Relaxed point defects in MnCo10B3 (Fm-3m)

Each is one defect in a periodic cell, named by the atoms that it adds and removes. Nearby atoms may have rearranged, and its site needn't be the most stable one. Unless it was free, the lattice is the bulk crystal's, which may come from another functional.

One interstitial Br atom (B24BrCo80Mn8, net moment 138.9 μB), relaxed in r2SCAN with the lattice free:
113
Lattice="0 10.4075 0 -10.4075 0 0 0 0 10.4075" pbc="T T T"
Co -6.429 1.229 1.224
Co -3.999 1.229 1.224
Co -9.187 3.987 1.224
Co -1.241 3.987 1.224
Co -9.187 6.417 1.224
Co -1.241 6.417 1.224
Co -6.429 9.175 1.224
Co -3.999 9.175 1.224
Co -0.01 1.837 1.832
Co -5.214 3.455 1.755
Co -6.961 5.202 1.755
Co -3.467 5.202 1.755
Co -5.214 6.95 1.755
Co -0.01 8.567 1.832
Co -8.579 10.406 1.832
Co -1.849 10.406 1.832
B -0.01 5.202 2.292
B -5.214 10.406 2.292
Mn -7.831 2.585 2.58
Mn -2.597 2.585 2.58
Mn -7.831 7.819 2.58
Mn -2.597 7.819 2.58
B -5.214 5.202 2.928
B -0.01 10.406 2.932
Co -5.214 1.76 3.45
Co -8.656 5.202 3.45
Co -1.772 5.202 3.45
Co -5.214 8.644 3.45
Co -0.01 3.481 3.476
Co -0.01 6.923 3.476
Co -6.935 10.406 3.476
Co -3.493 10.406 3.476
Co -9.187 1.229 3.982
Co -1.241 1.229 3.982
Co -6.453 3.963 3.958
Co -3.975 3.963 3.958
Co -6.453 6.441 3.958
Co -3.975 6.441 3.958
Co -9.187 9.175 3.982
Co -1.241 9.175 3.982
Co -6.961 1.76 5.197
Co -3.467 1.76 5.197
B -0.01 2.297 5.197
B -5.214 2.933 5.197
Co -8.656 3.455 5.197
Co -1.772 3.455 5.197
B -7.483 5.202 5.197
B -2.945 5.202 5.197
Co -8.656 6.95 5.197
Co -1.772 6.95 5.197
B -5.214 7.471 5.197
B -0.01 8.107 5.197
Co -6.961 8.644 5.197
Co -3.467 8.644 5.197
B -8.119 10.406 5.197
B -2.309 10.406 5.197
Co -9.187 1.229 6.412
Co -1.241 1.229 6.412
Co -6.453 3.963 6.436
Co -3.975 3.963 6.436
Co -6.453 6.441 6.436
Co -3.975 6.441 6.436
Co -9.187 9.175 6.412
Co -1.241 9.175 6.412
Co -5.214 1.76 6.944
Co -0.01 3.481 6.918
Co -8.656 5.202 6.944
Co -1.772 5.202 6.944
Co -0.01 6.923 6.918
Co -5.214 8.644 6.944
Co -6.935 10.406 6.918
Co -3.493 10.406 6.918
B -5.214 5.202 7.466
B -0.01 10.406 7.462
Mn -7.831 2.585 7.814
Mn -2.597 2.585 7.814
Mn -7.831 7.819 7.814
Mn -2.597 7.819 7.814
B -0.01 5.202 8.102
B -5.214 10.406 8.102
Co -0.01 1.837 8.562
Co -5.214 3.455 8.639
Co -6.961 5.202 8.639
Co -3.467 5.202 8.639
Co -5.214 6.95 8.639
Co -0.01 8.567 8.562
Co -8.579 10.406 8.562
Co -1.849 10.406 8.562
Co -6.429 1.229 9.17
Co -3.999 1.229 9.17
Co -9.187 3.987 9.17
Co -1.241 3.987 9.17
Co -9.187 6.417 9.17
Co -1.241 6.417 9.17
Co -6.429 9.175 9.17
Co -3.999 9.175 9.17
Co -8.579 1.837 10.401
Co -1.849 1.837 10.401
B -5.214 2.297 10.401
B -0.01 2.938 10.401
Co -6.935 3.481 10.401
Co -3.493 3.481 10.401
B -8.119 5.202 10.401
B -2.309 5.202 10.401
Co -6.935 6.923 10.401
Co -3.493 6.923 10.401
B -0.01 7.467 10.401
B -5.214 8.107 10.401
Co -8.579 8.567 10.401
Co -1.849 8.567 10.401
B -7.479 10.406 10.401
B -2.949 10.406 10.401
Br -0.01 10.406 10.401
